Relaxed surfaces of NiO (Fm-3m)

Miller indices refer to the conventional cell with roughly a = 4.2 Å. A slab's termination, or an adsorbate's site, needn't be the most stable one. Unless it was free, the lattice is the bulk crystal's, which may come from another functional.

A (100) slab with OH added as an adsorbate (HNi16O17, net moment 1 μB), relaxed in RPBE with the first 16 atoms held:
34
Lattice="-6.0079 0 0 -3.004 -5.9869 0 0 0 20.3411" pbc="T T F"
Ni -7.51 -4.516 5.779
Ni -4.506 -4.516 5.779
O -6.008 -3.016 5.785
O -3.004 -3.016 5.785
Ni -4.506 -1.522 5.779
Ni -1.502 -1.522 5.779
O -6.008 -0.022 5.785
O -3.004 -0.022 5.785
Ni -6.008 -2.996 7.848
Ni -3.004 -2.996 7.848
Ni -6.008 -0.002 7.848
Ni -3.004 -0.002 7.848
O -7.51 -4.49 7.875
O -4.506 -4.49 7.875
O -4.506 -1.496 7.875
O -1.502 -1.496 7.875
O -6.009 -5.981 9.879
O -3.005 -5.981 9.86
O -6.007 -2.982 9.889
O -3.003 -2.992 9.895
Ni -7.512 -4.523 9.992
Ni -4.504 -4.523 9.991
Ni -4.508 -1.45 10.008
Ni -1.5 -1.45 10.008
O -7.5 -4.255 12.031
O -4.515 -4.255 12.029
Ni -6.008 -2.988 12.069
Ni -3.004 -2.984 12.063
O -4.498 -1.723 12.075
O -1.509 -1.722 12.074
Ni -7.516 -5.968 12.742
Ni -4.499 -5.968 12.739
O -3.005 -5.883 14.034
H -6.011 -0.678 14.611

A (100) slab with OH added as an adsorbate (HNi16O17, net moment 1 μB), relaxed in RPBE with the first 16 atoms held:
34
Lattice="-6.0079 0 0 -3.004 -5.9869 0 0 0 20.3411" pbc="T T F"
Ni -7.51 -4.516 5.779
Ni -4.506 -4.516 5.779
O -6.008 -3.016 5.785
O -3.004 -3.016 5.785
Ni -4.506 -1.522 5.779
Ni -1.502 -1.522 5.779
O -6.008 -0.022 5.785
O -3.004 -0.022 5.785
Ni -6.008 -2.996 7.848
Ni -3.004 -2.996 7.848
Ni -6.008 -0.002 7.848
Ni -3.004 -0.002 7.848
O -7.51 -4.49 7.875
O -4.506 -4.49 7.875
O -4.506 -1.496 7.875
O -1.502 -1.496 7.875
O -6.005 -5.975 9.959
Ni -7.502 -4.476 9.98
Ni -4.502 -4.487 9.998
O -5.993 -2.985 9.955
O -3.02 -2.989 9.951
Ni -4.511 -1.48 9.979
Ni -1.511 -1.486 9.982
O -3.003 -5.975 10.095
O -7.412 -4.384 11.996
O -1.614 -1.528 12
O -4.575 -1.431 12.002
Ni -6.024 -5.955 12.06
O -4.411 -4.545 12.053
Ni -2.998 -3.007 12.058
Ni -6.042 -2.897 12.055
Ni -3.009 -5.969 12.158
O -5.939 -0.041 13.985
H -3.642 -5.449 14.324
